Relaxed point defects in DyNaW2O8 (P2/c)

Each is one defect in a periodic cell, named by the atoms that it adds and removes. Nearby atoms may have rearranged, and its site needn't be the most stable one. Unless it was free, the lattice is the bulk crystal's, which may come from another functional.

O in place of one W atom (Dy8Na8O65W15, charge +3, atomic moments summing to 0.8 μB), loosely relaxed in r2SCAN:
96
Lattice="0 -11.2304 0 -0.4416 -5.6152 10.2639 -10.3449 -5.6152 0.2197" pbc="T T T"
O -1.076 -10.88 0.174
O -1.353 -5.197 0.21
O -3.295 -11.83 0.501
O -3.49 -6.212 0.508
O -9.007 -14.392 0.659
O -3.632 -9.191 0.662
O -9.082 -8.926 0.707
O -3.86 -3.543 0.776
O -7.995 -15.058 1.208
W -7.822 -10.139 1.31
Dy -0.128 -6.96 1.313
Dy -0.083 -1.602 1.346
Na -5.138 -12.806 1.354
Na -5.159 -7.509 1.357
W -2.487 -10.204 1.471
W -2.693 -4.58 1.533
O -7.197 -14.359 1.874
O -1.24 -8.969 2.025
O -6.724 -9.05 2.097
O -1.421 -3.353 2.098
O -6.963 -11.73 2.309
O -7.532 -5.926 2.48
O -8.968 -16.721 2.581
O -9.167 -10.808 2.611
O -1.28 -11.613 2.765
O -1.47 -5.991 2.768
O -3.443 -10.599 3.02
O -3.635 -5.049 3.082
O -9.189 -13.48 3.223
O -3.866 -13.242 3.269
O -3.919 -7.712 3.264
O -9.2 -7.999 3.398
W -7.94 -12.232 3.824
Na -5.386 -15.081 3.932
Dy -0.184 -9.746 3.853
Na -5.31 -9.49 3.941
Dy -0.219 -4.205 3.882
W -2.695 -12.242 4.072
W -8.059 -6.781 4.101
W -2.791 -6.684 4.074
O -1.476 -13.487 4.644
O -6.785 -13.299 4.558
O -1.512 -7.913 4.588
O -6.742 -7.703 4.738
O -7.157 -10.574 4.791
O -7.124 -16.241 5.042
O -9.268 -11.678 5.163
O -9.274 -17.305 5.34
O -1.523 -10.807 5.306
O -1.556 -5.267 5.322
O -3.653 -11.833 5.614
O -3.697 -6.273 5.656
O -4.031 -14.846 5.81
O -9.344 -14.633 5.829
O -4.038 -9.181 5.862
O -9.349 -9.033 5.919
Na -5.318 -13.095 6.403
W -8.052 -10.231 6.388
Dy -0.345 -7.128 6.367
W -8.08 -15.752 6.525
Dy -0.374 -12.714 6.488
W -2.887 -15.856 6.619
W -2.882 -10.198 6.649
Na -5.45 -7.423 6.614
O -7.057 -11.934 7.119
O -1.625 -14.612 7.19
O -1.638 -8.97 7.209
O -6.933 -9.234 7.264
O -7.163 -14.494 7.412
O -7.164 -17.322 7.542
O -9.385 -16.455 7.785
O -9.245 -11.035 7.756
O -1.664 -11.614 7.896
O -1.58 -6.012 7.871
O -3.762 -16.292 8.197
O -3.821 -10.655 8.205
O -9.399 -19.101 8.436
O -9.487 -13.613 8.357
O -4.089 -13.33 8.402
O -4.048 -7.709 8.447
W -7.926 -12.684 8.541
Dy -0.4 -15.381 8.844
W -8.167 -17.855 9.037
Dy -0.442 -9.796 8.998
Na -5.497 -15.143 9.082
Na -5.52 -9.387 9.093
W -2.983 -12.277 9.216
W -2.875 -6.681 9.188
O -6.83 -13.348 9.718
O -7.03 -18.92 9.819
O -1.673 -13.468 9.759
O -7.663 -10.948 9.758
O -1.637 -7.902 9.774
O -7.309 -16.227 10.045
O -8.777 -11.593 10.129
O -9.481 -17.21 10.332

O in place of one W atom (Dy8Na8O65W15, charge +1, atomic moments summing to 0.9 μB), loosely relaxed in r2SCAN:
96
Lattice="0 -11.2304 0 -0.4416 -5.6152 10.2639 -10.3449 -5.6152 0.2197" pbc="T T T"
O -1.165 -10.844 0.159
O -1.337 -5.192 0.184
O -3.342 -11.842 0.507
O -3.478 -6.211 0.508
O -3.685 -9.183 0.685
O -9.079 -8.942 0.692
O -8.97 -14.287 0.76
O -3.835 -3.552 0.757
W -7.797 -10.144 1.284
Na -5.176 -7.468 1.344
Dy -0.062 -6.996 1.306
O -7.899 -14.981 1.409
Na -5.181 -12.881 1.361
W -2.527 -10.206 1.47
Dy -10.361 -7.167 1.515
W -2.664 -4.579 1.525
O -7.047 -14.238 2.044
O -6.725 -9.009 2.051
O -1.287 -8.979 2.053
O -1.403 -3.356 2.082
O -6.926 -11.66 2.329
O -7.609 -5.978 2.426
O -9.025 -16.76 2.639
O -9.155 -10.822 2.581
O -1.297 -11.633 2.744
O -1.456 -6 2.755
O -3.467 -10.625 3.032
O -3.613 -5.03 3.079
O -9.238 -13.445 3.307
O -3.862 -13.267 3.272
O -9.221 -8.043 3.342
O -3.92 -7.69 3.266
W -7.931 -12.249 3.811
Dy -0.206 -4.21 3.848
Na -5.395 -15.065 3.946
Na -5.318 -9.496 3.911
Dy -10.504 -15.365 4.062
W -2.691 -12.257 4.065
W -8.081 -6.828 4.066
W -2.778 -6.671 4.082
O -1.471 -13.498 4.65
O -6.784 -13.28 4.606
O -1.507 -7.906 4.602
O -6.734 -7.738 4.676
O -7.121 -10.607 4.814
O -7.136 -16.316 4.927
O -9.243 -11.638 5.143
O -9.286 -17.368 5.321
O -1.517 -10.816 5.289
O -1.524 -5.258 5.318
O -3.646 -11.847 5.616
O -3.678 -6.255 5.654
O -9.3 -14.654 5.808
O -4.02 -9.191 5.839
O -9.3 -8.97 5.83
O -3.938 -14.823 5.856
W -8.074 -10.212 6.364
Dy -0.294 -7.127 6.362
W -8.027 -15.812 6.464
Na -5.359 -13.079 6.473
Dy -0.351 -12.752 6.497
W -2.863 -10.204 6.637
Na -5.442 -7.447 6.571
W -2.8 -15.845 6.673
O -6.91 -14.73 7.235
O -1.612 -8.991 7.2
O -1.528 -14.654 7.273
O -7.149 -11.915 7.271
O -6.936 -9.248 7.262
O -7.174 -17.421 7.475
O -9.382 -10.957 7.616
O -9.345 -16.459 7.776
O -1.609 -6.077 7.847
O -1.645 -11.626 7.885
O -3.75 -16.283 8.219
O -3.805 -10.653 8.193
O -9.409 -13.627 8.305
O -9.374 -19.114 8.408
O -4.071 -13.32 8.417
O -4.057 -7.717 8.435
W -8.078 -12.452 8.748
W -8.149 -17.87 9.006
Dy -0.393 -9.788 8.981
Na -5.505 -15.099 9.076
Na -5.532 -9.4 9.1
Dy -10.523 -21.007 9.228
W -2.949 -12.274 9.226
W -2.892 -6.681 9.19
O -6.904 -13.292 9.71
O -6.977 -18.898 9.771
O -1.662 -13.46 9.782
O -8.137 -10.838 9.846
O -1.631 -7.89 9.773
O -7.286 -16.219 10.022
O -9.353 -11.662 10.124
O -9.466 -17.193 10.3

O in place of one W atom (Dy8Na8O65W15, charge -1, atomic moments summing to 0.8 μB), loosely relaxed in r2SCAN:
96
Lattice="0 -11.2304 0 -0.4416 -5.6152 10.2639 -10.3449 -5.6152 0.2197" pbc="T T T"
O -1.289 -10.809 0.162
O -1.302 -5.194 0.172
O -3.449 -11.811 0.501
O -3.436 -6.214 0.503
O -9.08 -14.532 0.745
O -3.74 -9.154 0.728
O -9.063 -8.992 0.711
O -3.801 -3.548 0.745
W -7.807 -10.205 1.264
Dy -0.06 -7.048 1.317
O -8.101 -15.347 1.387
Na -5.201 -12.972 1.354
Na -5.229 -7.386 1.357
W -2.596 -10.194 1.518
Dy -10.314 -7.086 1.508
W -2.632 -4.577 1.517
O -7.204 -14.661 2.008
O -6.648 -9.197 2.067
O -1.357 -8.979 2.112
O -1.379 -3.36 2.078
O -6.995 -11.856 2.253
O -6.826 -6.324 2.507
O -9.139 -10.841 2.597
O -9.24 -16.593 2.721
O -1.435 -11.662 2.716
O -1.425 -6.007 2.744
O -3.566 -10.627 3.067
O -3.57 -5.005 3.075
O -9.232 -13.484 3.298
O -3.914 -13.295 3.283
O -9.177 -7.895 3.278
O -3.873 -7.665 3.287
W -7.933 -12.273 3.815
Na -5.379 -15.139 3.933
W -7.861 -6.683 3.87
Na -5.338 -9.386 3.964
Dy -10.492 -15.373 4.12
W -2.753 -12.266 4.07
Dy -10.483 -9.747 4.059
W -2.733 -6.638 4.096
O -6.785 -13.34 4.565
O -1.501 -13.477 4.652
O -1.485 -7.848 4.673
O -7.097 -10.656 4.773
O -6.842 -7.758 4.803
O -7.103 -16.264 4.895
O -9.268 -11.618 5.124
O -9.276 -17.206 5.242
O -1.555 -10.816 5.29
O -1.536 -5.187 5.295
O -3.693 -11.831 5.631
O -3.683 -6.21 5.648
O -3.987 -14.782 5.833
O -9.291 -8.979 5.826
O -9.296 -14.558 5.899
O -4.002 -9.163 5.859
W -8.066 -15.827 6.435
W -8.026 -10.223 6.353
Na -5.447 -13.074 6.491
Dy -10.601 -18.316 6.626
W -2.853 -10.196 6.647
Na -5.449 -7.414 6.561
W -2.84 -15.8 6.651
Dy -10.571 -12.653 6.652
O -6.876 -14.824 7.207
O -1.576 -14.608 7.239
O -7.274 -11.937 7.209
O -6.873 -9.235 7.192
O -1.603 -8.981 7.213
O -7.226 -17.473 7.44
O -9.359 -10.827 7.66
O -9.362 -16.438 7.795
O -1.634 -11.645 7.856
O -1.638 -6.023 7.864
O -3.788 -16.235 8.199
O -3.779 -10.633 8.212
O -9.413 -19.12 8.413
O -4.068 -13.301 8.408
O -4.094 -7.663 8.425
O -9.493 -13.458 8.464
W -8.159 -17.904 8.994
W -7.946 -12.11 8.982
Na -5.547 -15.061 9.101
Na -5.53 -9.399 9.092
Dy -10.641 -21.065 9.186
Dy -10.726 -15.361 9.209
W -2.926 -12.273 9.211
W -2.936 -6.64 9.217
O -6.928 -13.334 9.707
O -7.258 -10.658 9.654
O -7.006 -18.926 9.789
O -1.666 -13.476 9.793
O -1.726 -7.874 9.806
O -7.305 -16.27 9.983
O -9.573 -11.841 10.049
O -9.469 -17.258 10.325

O in place of one W atom (Dy8Na8O65W15, charge -3, atomic moments summing to 0.9 μB), loosely relaxed in r2SCAN:
96
Lattice="0 -11.2304 0 -0.4416 -5.6152 10.2639 -10.3449 -5.6152 0.2197" pbc="T T T"
O -1.343 -10.767 0.142
O -1.297 -5.168 0.146
O -3.482 -11.797 0.501
O -3.428 -6.206 0.5
O -8.995 -14.403 0.729
O -3.784 -9.138 0.736
O -9.041 -8.959 0.728
O -3.782 -3.538 0.74
O -7.932 -15.23 1.314
W -7.796 -10.186 1.268
Na -5.247 -7.359 1.321
Na -5.223 -12.991 1.354
Dy -10.379 -12.651 1.525
W -2.649 -10.194 1.523
W -2.606 -4.564 1.513
Dy -10.233 -7.001 1.563
O -7.03 -14.543 1.937
O -6.63 -9.187 2.073
O -1.378 -9.004 2.105
O -1.367 -3.362 2.096
O -6.979 -11.824 2.266
O -6.797 -6.336 2.519
O -9.137 -10.851 2.58
O -1.53 -11.691 2.674
O -1.419 -6.016 2.727
O -9.26 -16.693 2.83
O -3.622 -10.619 3.079
O -3.557 -4.995 3.064
O -9.215 -13.489 3.275
O -3.95 -13.308 3.289
O -9.146 -7.995 3.287
O -3.878 -7.651 3.282
W -7.935 -12.278 3.81
W -7.908 -6.669 3.833
Na -5.401 -15.155 3.896
Na -5.38 -9.325 3.99
Dy -10.443 -15.461 4.053
W -2.78 -12.277 4.065
Dy -10.457 -9.758 4.067
W -2.726 -6.635 4.102
O -6.778 -13.335 4.565
O -1.515 -13.474 4.653
O -1.494 -7.839 4.673
O -7.107 -10.66 4.777
O -6.884 -7.717 4.824
O -7.113 -16.247 4.886
O -9.28 -11.635 5.103
O -9.233 -17.279 5.35
O -1.57 -10.828 5.26
O -1.562 -5.16 5.273
O -3.717 -11.838 5.632
O -3.692 -6.215 5.647
O -9.288 -14.602 5.812
O -3.984 -14.781 5.853
O -4.009 -9.172 5.858
O -9.321 -9.034 5.868
W -8.071 -15.834 6.421
W -8.024 -10.281 6.383
Na -5.486 -13.069 6.513
W -2.849 -10.208 6.632
Na -5.458 -7.418 6.559
Dy -10.591 -18.361 6.651
W -2.832 -15.806 6.662
Dy -10.523 -12.713 6.684
O -6.863 -14.839 7.192
O -7.388 -11.978 7.179
O -6.868 -9.266 7.193
O -1.61 -8.994 7.202
O -1.576 -14.629 7.278
O -7.193 -17.464 7.463
O -9.417 -10.843 7.687
O -9.351 -16.459 7.802
O -1.646 -11.659 7.83
O -1.674 -6.061 7.834
O -3.802 -16.236 8.205
O -3.779 -10.631 8.202
O -9.388 -19.121 8.421
O -9.489 -13.552 8.362
O -4.075 -13.286 8.422
O -4.093 -7.672 8.437
W -8.144 -17.891 8.993
W -8.1 -12.17 9.032
Na -5.561 -15.025 9.094
Na -5.527 -9.41 9.097
Dy -10.651 -15.272 9.179
W -2.915 -12.256 9.209
W -2.933 -6.637 9.223
Dy -10.58 -21.063 9.273
O -7.212 -10.746 9.538
O -6.971 -18.913 9.764
O -1.658 -13.456 9.801
O -7.057 -13.386 9.76
O -1.71 -7.834 9.83
O -7.282 -16.263 9.998
O -9.555 -11.671 10.184
O -9.457 -17.219 10.318

O in place of one W atom (Dy8Na8O65W15, charge -5, atomic moments summing to 0.8 μB), loosely relaxed in r2SCAN:
96
Lattice="0 -11.2304 0 -0.4416 -5.6152 10.2639 -10.3449 -5.6152 0.2197" pbc="T T T"
O -1.343 -5.095 0.069
O -3.569 -11.866 0.414
O -3.485 -6.12 0.441
O -3.957 -9.193 0.667
O -9.041 -8.965 0.674
O -3.781 -3.484 0.74
O -9.724 -14.581 1.141
Dy -0.055 -6.98 1.196
W -7.747 -10.133 1.278
Na -5.235 -7.319 1.258
Na -5.192 -12.975 1.448
W -2.779 -10.22 1.441
W -2.61 -4.536 1.491
Dy -10.226 -7.16 1.597
O -6.609 -9.038 1.98
O -1.671 -8.978 2.127
O -1.336 -3.375 2.096
O -6.799 -11.581 2.352
O -7.041 -13.898 2.503
O -1.584 -11.733 2.506
O -9.066 -10.804 2.56
O -6.708 -6.413 2.605
O -7.649 -15.076 2.675
O -1.463 -5.99 2.668
O -9.244 -16.974 2.889
O -3.712 -10.728 3.003
O -3.595 -4.967 3.019
O -3.907 -7.638 3.233
O -3.876 -13.381 3.324
O -9.336 -13.208 3.328
O -9.041 -8.168 3.294
Dy -10.168 -15.228 3.481
W -7.831 -12.259 3.796
Na -5.35 -9.393 3.898
W -7.828 -6.821 3.885
Na -5.393 -15.131 3.991
W -2.702 -12.279 3.999
Dy -10.4 -9.81 4.077
W -2.759 -6.617 4.053
O -1.412 -13.443 4.617
O -1.516 -7.779 4.641
O -6.85 -13.238 4.85
O -7.07 -10.625 4.83
O -6.792 -7.887 4.843
O -7.041 -16.369 4.913
O -1.535 -10.758 5.083
O -9.214 -11.592 5.152
O -1.571 -5.135 5.24
O -9.045 -17.512 5.471
O -9.299 -14.728 5.63
O -3.645 -11.855 5.577
O -3.731 -6.182 5.581
O -3.939 -9.165 5.743
O -3.962 -14.761 5.879
O -9.343 -9.058 5.922
W -8.11 -15.894 6.361
W -8.015 -10.279 6.429
W -2.749 -10.197 6.481
Na -5.421 -7.453 6.532
Na -5.451 -13.026 6.563
Dy -10.51 -12.715 6.628
Dy -10.546 -18.426 6.692
W -2.805 -15.814 6.662
O -1.545 -8.99 7.133
O -6.919 -14.887 7.157
O -1.567 -14.659 7.318
O -7.329 -11.921 7.267
O -6.884 -9.239 7.259
O -7.117 -17.506 7.537
O -1.647 -11.631 7.738
O -9.407 -10.854 7.745
O -1.753 -6.149 7.718
O -9.333 -16.493 7.784
O -3.769 -10.598 8.067
O -3.838 -16.269 8.161
O -9.465 -13.563 8.291
O -4.157 -13.243 8.411
O -4.115 -7.733 8.388
O -9.355 -19.131 8.515
W -8.074 -17.899 9.038
Na -5.604 -15.034 9.002
Dy -10.628 -15.269 9.124
W -2.995 -12.157 9.125
W -8.149 -12.129 9.063
Na -5.555 -9.445 9.126
W -2.973 -6.666 9.168
Dy -10.539 -20.986 9.501
O -7.068 -13.357 9.721
O -1.76 -13.353 9.699
O -7.327 -10.691 9.667
O -1.723 -7.828 9.797
O -6.98 -18.939 9.9
O -7.246 -16.259 10.005
O -9.635 -11.757 10.208
O -9.42 -17.195 10.314
O -1.948 -16.323 10.286

Na in place of one O atom (Dy8Na9O63W16, charge +1), loosely relaxed in r2SCAN:
96
Lattice="0 -11.2304 0 -0.4416 -5.6152 10.2639 -10.3449 -5.6152 0.2197" pbc="T T T"
O -1.288 -10.833 0.143
O -1.325 -5.188 0.168
O -3.417 -11.863 0.479
O -3.502 -6.219 0.489
O -3.73 -9.217 0.649
O -9.095 -8.967 0.698
O -3.816 -3.576 0.722
O -9.252 -14.682 0.822
Na -5.374 -5.14 1.132
Dy -0.125 -1.522 1.21
W -8.292 -16.139 1.304
W -7.863 -10.198 1.291
Dy -0.096 -7.059 1.286
Na -5.179 -12.833 1.39
Na -5.213 -7.751 1.433
W -2.569 -10.197 1.485
W -2.581 -4.557 1.502
O -6.719 -9.208 2.138
O -1.384 -8.943 2.09
O -1.395 -3.313 2.098
O -6.994 -6.142 2.245
O -7.049 -11.872 2.262
O -9.172 -10.785 2.631
O -1.345 -11.591 2.733
O -1.473 -5.969 2.71
O -3.547 -10.641 3.022
O -3.654 -5.022 2.989
O -8.643 -15.914 3.16
O -9.289 -13.384 3.299
O -3.86 -13.285 3.282
O -9.231 -7.745 3.265
O -3.89 -7.682 3.286
W -7.967 -12.25 3.842
Dy -0.187 -9.689 3.914
W -7.956 -6.58 3.883
Na -5.328 -9.473 4.006
Na -5.306 -15.057 4.138
W -2.715 -12.234 4.066
Dy -10.505 -9.722 4.095
W -2.763 -6.621 4.071
O -1.466 -13.446 4.646
O -6.825 -13.35 4.56
O -6.789 -7.669 4.558
O -1.498 -7.811 4.66
O -7.107 -10.643 4.826
O -6.952 -16.342 5.06
O -9.271 -11.592 5.189
O -9.208 -17.265 5.266
O -1.528 -10.813 5.312
O -1.565 -5.157 5.26
O -3.683 -11.797 5.602
O -3.717 -6.154 5.602
O -9.293 -8.94 5.821
O -3.986 -14.714 5.876
O -9.251 -14.606 5.86
O -3.994 -9.134 5.853
W -8.052 -10.174 6.379
Na -5.487 -7.326 6.444
W -8.004 -15.816 6.486
Na -5.448 -13 6.485
W -2.845 -15.778 6.626
W -2.857 -10.178 6.643
Dy -10.612 -18.282 6.664
Dy -10.575 -12.679 6.66
O -6.901 -9.126 7.146
O -1.583 -14.567 7.193
O -1.588 -8.969 7.193
O -6.89 -14.745 7.268
O -7.153 -11.812 7.351
O -7.176 -17.451 7.54
O -9.338 -10.821 7.708
O -9.346 -16.462 7.794
O -1.63 -5.996 7.835
O -1.659 -11.616 7.872
O -3.775 -16.225 8.187
O -3.812 -10.611 8.198
O -9.412 -19.118 8.439
O -9.354 -13.472 8.393
O -4.115 -13.29 8.375
O -4.134 -7.643 8.353
Dy -0.392 -15.376 8.915
W -8.038 -12.262 8.917
Na -5.591 -9.313 8.935
W -8.154 -17.914 9.046
Na -5.553 -15.09 9.067
Dy -10.713 -15.371 9.169
W -2.99 -12.261 9.187
W -2.971 -6.642 9.158
O -1.738 -7.897 9.711
O -1.736 -13.467 9.766
O -6.915 -13.294 9.762
O -7.052 -18.961 9.892
O -7.323 -16.268 10.032
O -7.472 -10.685 9.956
O -9.53 -11.705 10.203
O -9.493 -17.257 10.346

Na in place of one O atom (Dy8Na9O63W16, charge +3), loosely relaxed in r2SCAN:
96
Lattice="0 -11.2304 0 -0.4416 -5.6152 10.2639 -10.3449 -5.6152 0.2197" pbc="T T T"
O -1.22 -10.835 0.18
O -1.3 -5.2 0.194
O -3.356 -11.881 0.487
O -3.448 -6.268 0.512
O -3.7 -9.26 0.597
O -9.018 -14.573 0.724
O -9.112 -8.974 0.716
O -3.782 -3.609 0.726
W -8.217 -16.108 1.117
Na -5.237 -5.261 1.211
W -7.874 -10.198 1.302
Dy -0.077 -7.046 1.316
Dy -0.204 -1.568 1.336
Na -5.169 -12.751 1.368
Na -5.147 -7.859 1.393
W -2.569 -10.216 1.497
W -2.547 -4.576 1.516
O -6.749 -9.179 2.148
O -1.363 -8.957 2.074
O -1.379 -3.329 2.147
O -7.044 -11.867 2.287
O -6.957 -5.739 2.385
O -9.294 -16.468 2.61
O -9.186 -10.829 2.646
O -1.465 -5.987 2.732
O -1.439 -11.63 2.753
O -3.578 -10.631 3.022
O -3.643 -5.043 2.993
O -9.105 -7.79 3.235
O -9.203 -13.498 3.287
O -3.922 -13.294 3.284
O -3.924 -7.693 3.27
W -7.956 -12.266 3.863
Dy -0.254 -9.718 3.905
W -7.942 -6.559 3.907
Na -5.337 -9.478 4.029
Na -5.294 -15.051 4.105
W -2.78 -12.256 4.083
Dy -10.508 -9.775 4.129
W -2.797 -6.641 4.06
O -1.504 -13.458 4.639
O -6.789 -13.322 4.591
O -1.534 -7.851 4.631
O -6.753 -7.588 4.601
O -7.122 -10.628 4.844
O -7.123 -16.162 4.906
O -9.22 -17.264 5.219
O -9.263 -11.63 5.236
O -1.547 -10.82 5.322
O -1.556 -5.215 5.287
O -3.709 -11.795 5.632
O -3.733 -6.169 5.599
O -9.289 -8.948 5.838
O -4.011 -14.74 5.862
O -9.336 -14.586 5.864
O -4.005 -9.135 5.88
Dy -0.308 -12.651 6.425
W -8.038 -10.152 6.398
Dy -0.315 -7.093 6.39
W -8.053 -15.755 6.473
Na -5.418 -13.017 6.487
Na -5.453 -7.342 6.52
W -2.868 -15.795 6.612
W -2.871 -10.182 6.663
O -1.608 -14.551 7.146
O -6.868 -9.128 7.156
O -1.598 -8.968 7.209
O -6.938 -14.694 7.261
O -7.122 -11.843 7.363
O -7.197 -17.39 7.472
O -9.369 -16.424 7.772
O -1.653 -11.616 7.884
O -9.233 -10.752 7.871
O -1.573 -5.964 7.864
O -3.75 -16.234 8.189
O -3.807 -10.63 8.229
O -9.414 -19.073 8.406
O -9.316 -13.458 8.365
O -4.096 -13.319 8.389
O -4.059 -7.645 8.362
Dy -0.493 -15.286 8.874
W -8.063 -12.261 8.858
W -8.158 -17.869 9.005
Na -5.556 -15.109 9.03
Dy -0.393 -9.781 8.973
Na -5.524 -9.272 8.965
W -2.978 -12.279 9.191
W -2.905 -6.644 9.172
O -1.673 -7.894 9.734
O -7.036 -18.91 9.836
O -1.687 -13.468 9.771
O -6.942 -13.183 9.819
O -7.335 -16.229 10.03
O -7.337 -10.564 10.073
O -9.485 -17.255 10.339
O -9.516 -11.723 10.339

Na in place of one O atom (Dy8Na9O63W16, charge -1), loosely relaxed in r2SCAN:
96
Lattice="0 -11.2304 0 -0.4416 -5.6152 10.2639 -10.3449 -5.6152 0.2197" pbc="T T T"
O -1.282 -10.809 0.157
O -1.38 -5.172 0.194
O -3.424 -11.822 0.502
O -3.518 -6.208 0.496
O -8.972 -14.767 0.675
O -3.741 -9.172 0.684
O -3.821 -3.537 0.72
O -9.176 -8.99 0.783
W -7.79 -4.847 1.212
Na -5.237 -7.502 1.344
Dy -0.164 -6.982 1.343
Na -7.531 -13.279 1.384
Na -4.993 -12.971 1.521
W -7.861 -10.268 1.501
W -2.6 -10.19 1.498
Dy -10.37 -7.175 1.522
W -2.691 -4.57 1.549
O -6.544 -15.068 1.922
O -6.559 -9.24 2.071
O -1.376 -8.949 2.078
O -1.472 -3.348 2.148
O -7.008 -6.397 2.287
O -9.12 -16.525 2.621
O -9.45 -10.719 2.638
O -1.383 -11.605 2.735
O -1.569 -6.019 2.747
O -3.57 -10.636 3.037
O -3.685 -5.014 3.083
O -9.215 -13.391 3.164
O -3.751 -13.323 3.318
O -3.962 -7.693 3.302
O -9.199 -7.913 3.36
O -6.489 -12.816 3.516
W -8.001 -11.887 3.627
Na -5.377 -14.944 3.911
W -7.949 -6.689 3.887
Dy -10.429 -15.292 4.008
Na -5.338 -9.456 3.98
Dy -0.244 -4.096 3.975
W -2.677 -12.208 4.093
W -2.845 -6.64 4.106
O -1.435 -13.408 4.716
O -1.547 -7.825 4.658
O -6.794 -7.669 4.726
O -7.107 -16.202 4.794
O -7.16 -10.519 4.854
O -9.233 -17.217 5.213
O -9.356 -11.488 5.193
O -1.505 -10.734 5.286
O -1.641 -5.184 5.319
O -3.653 -11.787 5.629
O -3.775 -6.192 5.667
O -9.263 -14.543 5.805
O -4.054 -14.743 5.858
O -3.98 -9.136 5.863
O -9.347 -8.897 5.927
W -8.019 -15.774 6.374
W -8.102 -10.175 6.435
Dy -0.278 -7.033 6.379
Na -5.405 -12.937 6.53
Na -5.465 -7.449 6.586
Dy -10.589 -18.248 6.692
W -2.915 -15.778 6.663
W -2.815 -10.151 6.655
O -6.845 -14.713 7.096
O -1.646 -14.575 7.236
O -6.888 -9.225 7.242
O -7.277 -11.913 7.32
O -1.587 -8.943 7.25
O -7.156 -17.359 7.408
O -9.319 -16.384 7.759
O -9.379 -10.829 7.809
O -1.651 -11.605 7.877
O -1.659 -6.007 7.859
O -3.823 -16.24 8.223
O -3.801 -10.617 8.191
O -9.416 -19.028 8.449
O -9.455 -13.525 8.353
O -4.127 -13.284 8.414
O -4.092 -7.679 8.424
W -8.143 -12.371 8.905
W -8.114 -17.797 8.973
Dy -0.389 -15.344 8.976
Na -5.606 -15.153 9.113
Na -5.566 -9.462 9.111
W -2.994 -12.236 9.212
W -2.933 -6.651 9.203
Dy -10.685 -15.376 9.284
O -6.994 -18.96 9.686
O -7.012 -13.444 9.663
O -1.73 -13.446 9.784
O -1.709 -7.873 9.795
O -7.26 -10.822 9.909
O -7.303 -16.427 10.157
O -9.498 -17.29 10.347
O -9.426 -11.779 10.325

Na in place of one O atom (Dy8Na9O63W16, charge +2, atomic moments summing to 0.9 μB), loosely relaxed in r2SCAN:
96
Lattice="0 -11.2304 0 -0.4416 -5.6152 10.2639 -10.3449 -5.6152 0.2197" pbc="T T T"
O -1.246 -10.821 0.181
O -1.3 -5.191 0.187
O -3.392 -11.853 0.485
O -3.457 -6.246 0.512
O -3.722 -9.23 0.632
O -9.064 -14.526 0.739
O -9.094 -8.972 0.725
O -3.785 -3.589 0.726
Na -5.288 -5.206 1.121
W -8.196 -16.022 1.16
W -7.861 -10.204 1.296
Dy -0.072 -7.049 1.308
Dy -0.14 -1.51 1.328
Na -5.17 -12.798 1.363
Na -5.172 -7.799 1.429
W -2.587 -10.207 1.507
W -2.551 -4.561 1.515
O -6.729 -9.196 2.145
O -1.375 -8.959 2.091
O -1.372 -3.316 2.126
O -7.032 -11.88 2.272
O -6.949 -5.773 2.399
O -9.176 -10.843 2.628
O -9.302 -16.516 2.682
O -1.471 -11.644 2.737
O -1.452 -5.975 2.732
O -3.595 -10.627 3.036
O -3.628 -5.029 2.998
O -9.195 -13.507 3.281
O -3.933 -13.299 3.292
O -9.113 -7.833 3.254
O -3.898 -7.684 3.287
W -7.946 -12.274 3.848
Dy -0.231 -9.725 3.901
W -7.96 -6.566 3.894
Na -5.34 -9.465 4.037
Na -5.293 -15.083 4.12
W -2.786 -12.259 4.082
Dy -10.5 -9.768 4.105
W -2.77 -6.63 4.074
O -1.511 -13.458 4.645
O -6.781 -13.333 4.582
O -6.739 -7.583 4.573
O -1.509 -7.829 4.65
O -7.123 -10.642 4.828
O -7.122 -16.171 4.918
O -9.21 -17.283 5.249
O -9.268 -11.634 5.193
O -1.542 -10.819 5.319
O -1.554 -5.189 5.288
O -3.709 -11.789 5.633
O -3.723 -6.159 5.607
O -9.3 -8.955 5.824
O -4.001 -14.727 5.876
O -9.328 -14.588 5.872
O -3.997 -9.13 5.882
Dy -0.308 -12.667 6.43
W -8.056 -10.174 6.384
W -8.051 -15.764 6.477
Na -5.429 -13.009 6.495
Na -5.454 -7.348 6.504
W -2.861 -15.788 6.627
Dy -10.609 -12.685 6.651
W -2.858 -10.175 6.662
O -6.897 -9.132 7.143
O -1.598 -14.559 7.181
O -1.592 -8.962 7.215
O -6.925 -14.708 7.259
O -7.143 -11.835 7.353
O -7.192 -17.403 7.477
O -9.366 -16.432 7.782
O -9.308 -10.807 7.764
O -1.653 -11.615 7.882
O -1.599 -5.971 7.866
O -3.764 -16.231 8.193
O -3.8 -10.62 8.225
O -9.409 -19.089 8.403
O -9.352 -13.446 8.418
O -4.093 -13.304 8.391
O -4.072 -7.649 8.375
Dy -0.442 -15.329 8.898
W -8.026 -12.266 8.9
Na -5.557 -9.297 8.934
W -8.156 -17.88 9.004
Na -5.553 -15.096 9.049
Dy -10.718 -15.364 9.196
W -2.971 -12.271 9.199
W -2.921 -6.639 9.183
O -7.034 -18.922 9.832
O -1.694 -13.467 9.774
O -6.913 -13.269 9.787
O -1.686 -7.875 9.76
O -7.375 -10.655 9.939
O -7.326 -16.245 10.025
O -9.484 -17.25 10.33
O -9.48 -11.678 10.313
